Relaxed structures from a DFT study of gaseous TiOBr2; name: dibromooxotitanium

They can include metastable forms and fragments. An ion may have rearranged or come apart. Learned potentials proposed many of the starting structures.

The neutral form of TiOBr2 (2 Br, 1 O and 1 Ti atoms, singlet), relaxed in ωB97X-D3(BJ):
4
pbc="F F F"
Ti -0.036 0.002 -0.115
O -0.432 -0.046 -1.637
Br 1.715 1.488 0.443
Br -1.247 -1.444 1.309

The cation of TiOBr2 (2 Br, 1 O and 1 Ti atoms, charge +1, doublet), relaxed in ωB97X-D3(BJ):
4
pbc="F F F"
Ti -0.578 0.449 -0.445
O -0.272 -0.275 -1.778
Br 1.43 0.905 0.805
Br -0.58 -1.079 1.418

The anion of TiOBr2 (2 Br, 1 O and 1 Ti atoms, charge -1, doublet), relaxed in ωB97X-D3(BJ):
4
pbc="F F F"
Ti -0.03 -0.024 -0.197
O -0.272 -0.219 -1.796
Br 1.662 1.644 0.582
Br -1.36 -1.401 1.411
